Relaxed point defects in WAs2O7 (P1)

Each is one defect in a periodic cell, named by the atoms that it adds and removes. Nearby atoms may have rearranged, and its site needn't be the most stable one. Unless it was free, the lattice is the bulk crystal's, which may come from another functional.

One O vacancy (As16O55W8), relaxed in r2SCAN:
79
Lattice="7.6594 0.0606 8.3218 7.8679 8.5304 0.001 -16.2942 -8.4685 8.3202" pbc="T T T"
W 0.003 0.049 0.049
O 3.37 3.573 1.71
O 8.605 7.99 1.676
As 5.537 6.801 1.817
O 3.187 1.587 3.319
As 3.073 3.347 3.395
O 1.394 3.428 3.729
O 3.3 5.214 3.657
O 10.145 7.629 3.723
W -4.18 -0.003 4.163
O -2.382 0.814 4.313
O 6.121 5.189 4.563
O 4.215 3.368 4.734
O 0.382 0.453 4.828
As 4.465 5.214 4.986
O -3.471 -1.543 5.056
O 7.225 2.798 5.25
As -1.031 1.146 5.269
O -0.845 2.856 5.258
O -7.372 -3.472 5.739
O 8.498 5.031 5.738
O 3.16 0.586 5.818
O -4.816 0.659 5.789
As 1.929 1.773 6.305
As -6.487 -2.201 6.723
O 4.277 5.01 6.688
As 9.328 6.255 6.734
O -1.447 0.687 6.847
O 6.588 0.652 6.818
O 3.035 2.652 7.491
O -14.763 -7.666 7.579
O -12.792 -5.886 7.574
O -7.892 -1.594 7.598
O 0.062 -1.618 7.602
O 1.19 0.789 7.61
O 9.883 5.035 7.94
O -5.896 -3.396 7.955
O -4.786 -0.579 8.208
W -12.337 -4.213 8.309
W 3.588 4.194 8.302
W -0.36 0.096 8.398
O -10.588 -4.88 8.691
O 5.276 3.421 8.675
O 5.975 -0.58 8.89
O -2.028 -0.606 8.98
O 12.082 5.981 9.075
As -3.645 -1.122 9.216
O -0.772 1.796 9.159
O 7.303 1.783 9.195
O -3.52 -2.803 9.312
As -10.118 -6.107 9.896
O -4.956 -4.931 10.005
O 0.464 -0.423 9.976
As 5.839 2.372 9.996
As -6.675 -1.793 10.632
As 1.415 -1.779 10.669
O -3.86 -0.589 10.82
O 4.113 -0.553 10.763
O -9.3 -4.954 10.979
O 6.635 3.631 10.977
O -7.968 -2.683 11.487
O 0.068 -2.613 11.491
O 2.843 1.633 11.605
As -5.179 -5.147 11.7
O -5.035 -3.279 11.998
O -6.86 -5.106 12.065
O 1.915 -0.853 12.103
W -8.514 -4.17 12.49
W -0.469 -4.09 12.497
W -4.589 0.052 12.488
O -10.735 -7.586 12.676
O -2.13 -3.205 12.886
O -3.948 -5.101 12.952
O -0.096 0.4 13
As -3.8 -3.249 13.247
O -3.91 -1.478 13.377
As -9.293 -7.386 13.548
As -6.213 -6.613 14.721
O -4.091 -3.481 14.929
